Relaxed structures: Pd7Al3

Films of Pd7Al3 with (110) faces were cut to different thicknesses. Each has the bulk's composition, and bare surfaces. The in-plane lattice was held at the bulk's, and all atoms relaxed.

The (110) surface of Pd7Al3 (C2/m), 3.9 Å film, relaxed in r2SCAN:
10
Lattice="5.4147 0.0065 0 -1.7515 6.8769 0 0 0 16.2074" pbc="T T F"
Pd 4.45 0.902 6.674
Pd 1.745 0.845 6.932
Pd 0.332 3.449 7.032
Al 3.301 2.948 7.436
Al 0.953 5.679 8.104
Pd 3.66 5.682 8.104
Al 0.356 1.533 8.772
Pd 3.325 1.032 9.175
Pd 1.912 3.636 9.275
Pd -0.793 3.579 9.534

The (110) surface of Pd7Al3 (C2/m), 3.9 Å film, relaxed in PBEsol:
10
Lattice="5.3812 -0.0009 0 -1.75 6.8453 0 0 0 16.2074" pbc="T T F"
Pd 4.407 0.89 6.718
Pd 1.718 0.82 6.913
Pd 0.368 3.382 7.047
Al 3.234 2.962 7.397
Al 0.939 5.65 8.104
Pd 3.63 5.649 8.104
Al 0.394 1.492 8.811
Pd 3.26 1.071 9.16
Pd 1.91 3.634 9.295
Pd -0.779 3.564 9.49

The (110) surface of Pd7Al3 (C2/m), 7.7 Å film, relaxed in r2SCAN:
20
Lattice="5.4147 0.0065 0 -1.7515 6.8769 0 0 0 20.0634" pbc="T T F"
Pd 1.534 0.818 6.67
Pd 4.228 0.958 6.771
Pd 0.557 3.414 7.288
Al 3.261 3.253 7.427
Pd 3.896 5.59 7.98
Al 1.156 5.905 8.035
Al 0.174 1.315 8.744
Pd 2.705 1.441 9.008
Pd 1.941 4.115 9.619
Pd -0.797 3.507 9.707
Pd -0.038 6.042 10.444
Pd 2.699 6.65 10.357
Pd 0.949 1.839 11.056
Al 3.481 1.964 11.32
Al 0.747 4.252 12.028
Pd 3.422 4.573 12.083
Al 0.393 0.027 12.637
Pd 1.345 6.743 12.776
Pd -0.574 2.321 13.292
Pd 2.12 2.461 13.393

The (110) surface of Pd7Al3 (C2/m), 7.7 Å film, relaxed in PBEsol:
20
Lattice="5.3812 -0.0009 0 -1.75 6.8453 0 0 0 20.0634" pbc="T T F"
Pd 1.52 0.859 6.691
Pd 4.198 0.95 6.778
Pd 0.5 3.405 7.288
Al 3.187 3.236 7.415
Pd 3.864 5.576 7.99
Al 1.135 5.875 8.032
Al 0.163 1.312 8.754
Pd 2.705 1.424 9.024
Pd 1.912 4.078 9.611
Pd -0.804 3.521 9.702
Pd 2.681 6.583 10.362
Pd -0.035 6.026 10.452
Pd 0.922 1.835 11.039
Al 3.464 1.947 11.31
Al 0.742 4.229 12.031
Pd 3.394 4.527 12.073
Al 0.44 0.023 12.648
Pd 1.377 6.699 12.775
Pd -0.571 2.308 13.285
Pd 2.107 2.399 13.372

The (110) surface of Pd7Al3 (C2/m), 11.6 Å film, relaxed in r2SCAN:
30
Lattice="5.4147 0.0065 0 -1.7515 6.8769 0 0 0 23.9194" pbc="T T F"
Pd 1.563 0.723 6.685
Pd 4.266 0.945 6.8
Pd 0.69 3.344 7.281
Al 3.317 3.221 7.385
Pd 3.81 5.568 7.944
Al 1.136 5.873 8.031
Al 0.21 1.257 8.802
Pd 2.7 1.471 9.019
Pd -0.724 3.506 9.598
Pd 1.987 4.112 9.645
Pd -0.101 6.109 10.321
Pd 2.628 6.662 10.428
Pd 0.917 1.907 11.18
Al 3.505 2.061 11.288
Al 0.95 4.478 11.96
Pd 3.657 4.481 11.96
Al 0.146 0.017 12.631
Pd 2.734 0.171 12.739
Pd 4.686 2.3 13.491
Pd 2.001 2.846 13.598
Pd -0.087 4.843 14.275
Pd 2.624 5.45 14.321
Pd 0.951 0.608 14.9
Al 3.441 0.821 15.117
Al 0.764 3.082 15.888
Pd 3.504 3.394 15.976
Al -1.418 5.734 16.534
Pd 1.209 5.611 16.638
Pd 4.8 1.14 17.119
Pd 2.089 1.356 17.234

The (110) surface of Pd7Al3 (C2/m), 11.6 Å film, relaxed in PBEsol:
30
Lattice="5.3812 -0.0009 0 -1.75 6.8453 0 0 0 23.9194" pbc="T T F"
Pd 1.546 0.751 6.714
Pd 4.234 0.926 6.82
Pd 0.639 3.323 7.293
Al 3.267 3.203 7.385
Pd 3.786 5.548 7.969
Al 1.112 5.839 8.038
Al 0.2 1.252 8.825
Pd 2.697 1.456 9.038
Pd -0.725 3.512 9.61
Pd 1.967 4.076 9.639
Pd -0.117 6.091 10.333
Pd 2.592 6.6 10.437
Pd 0.905 1.899 11.18
Al 3.486 2.047 11.293
Al 0.938 4.454 11.96
Pd 3.628 4.454 11.96
Al 0.14 0.016 12.627
Pd 2.721 0.164 12.739
Pd 4.665 2.308 13.483
Pd 1.992 2.817 13.586
Pd -0.091 4.833 14.28
Pd 2.601 5.396 14.309
Pd 0.929 0.607 14.881
Al 3.425 0.812 15.094
Al 0.764 3.069 15.881
Pd 3.471 3.359 15.95
Al -1.392 5.706 16.534
Pd 1.236 5.586 16.626
Pd 4.773 1.136 17.099
Pd 2.08 1.312 17.205

The (110) surface of Pd7Al3 (C2/m), 15.4 Å film, relaxed in r2SCAN:
40
Lattice="5.4147 0.0065 0 -1.7515 6.8769 0 0 0 27.7754" pbc="T T F"
Pd 1.559 0.738 6.672
Pd 4.26 0.942 6.79
Pd 0.66 3.349 7.259
Al 3.297 3.224 7.37
Pd 3.823 5.569 7.935
Al 1.131 5.879 8.017
Al 0.212 1.257 8.788
Pd 2.706 1.468 9.009
Pd -0.723 3.504 9.595
Pd 1.983 4.116 9.613
Pd -0.086 6.098 10.324
Pd 2.645 6.668 10.43
Pd 0.939 1.883 11.164
Al 3.519 2.063 11.269
Al 0.919 4.435 11.937
Pd 3.591 4.5 11.936
Al 0.177 0.015 12.692
Pd 2.751 0.183 12.74
Pd 4.743 2.339 13.416
Pd 2.039 2.816 13.592
Pd -0.142 4.938 14.184
Pd 2.569 5.422 14.359
Pd 0.897 0.695 15.035
Al 3.471 0.862 15.083
Al 0.978 3.319 15.838
Pd 3.72 3.261 15.839
Al 3.793 5.698 16.507
Pd 0.958 5.872 16.611
Pd 4.667 1.092 17.346
Pd 1.983 1.656 17.452
Pd -0.086 3.638 18.162
Pd 2.62 4.25 18.181
Pd -0.809 6.286 18.767
Al 1.684 6.497 18.988
Al 0.765 1.875 19.759
Pd 3.488 2.191 19.84
Al 4.014 4.537 20.405
Pd 1.237 4.405 20.516
Pd 3.051 6.818 20.985
Pd 2.09 0.139 21.104

The (110) surface of Pd7Al3 (C2/m), 15.4 Å film, relaxed in PBEsol:
40
Lattice="5.3812 -0.0009 0 -1.75 6.8453 0 0 0 27.7754" pbc="T T F"
Pd 1.548 0.764 6.712
Pd 4.235 0.925 6.82
Pd 0.618 3.328 7.283
Al 3.252 3.205 7.381
Pd 3.8 5.55 7.97
Al 1.114 5.844 8.036
Al 0.207 1.252 8.822
Pd 2.707 1.454 9.039
Pd -0.72 3.511 9.616
Pd 1.967 4.078 9.624
Pd -0.099 6.081 10.343
Pd 2.612 6.607 10.447
Pd 0.93 1.874 11.175
Al 3.507 2.048 11.284
Pd 3.565 4.47 11.946
Al 0.908 4.415 11.951
Al 0.172 0.014 12.699
Pd 2.739 0.175 12.744
Pd 4.729 2.343 13.425
Pd 2.04 2.781 13.585
Pd -0.165 4.932 14.19
Pd 2.527 5.369 14.35
Pd 0.885 0.693 15.031
Al 3.452 0.854 15.076
Pd 3.691 3.242 15.83
Al 0.966 3.298 15.825
Al 3.748 5.665 16.492
Pd 0.944 5.84 16.601
Pd 4.643 1.106 17.328
Pd 1.973 1.632 17.432
Pd -0.093 3.635 18.152
Pd 2.595 4.202 18.16
Pd -0.832 6.259 18.736
Al 1.667 6.461 18.954
Al 0.76 1.869 19.74
Pd 3.455 2.163 19.805
Al 4.003 4.508 20.395
Pd 1.256 4.385 20.492
Pd 3.021 6.787 20.955
Pd 2.076 0.104 21.064
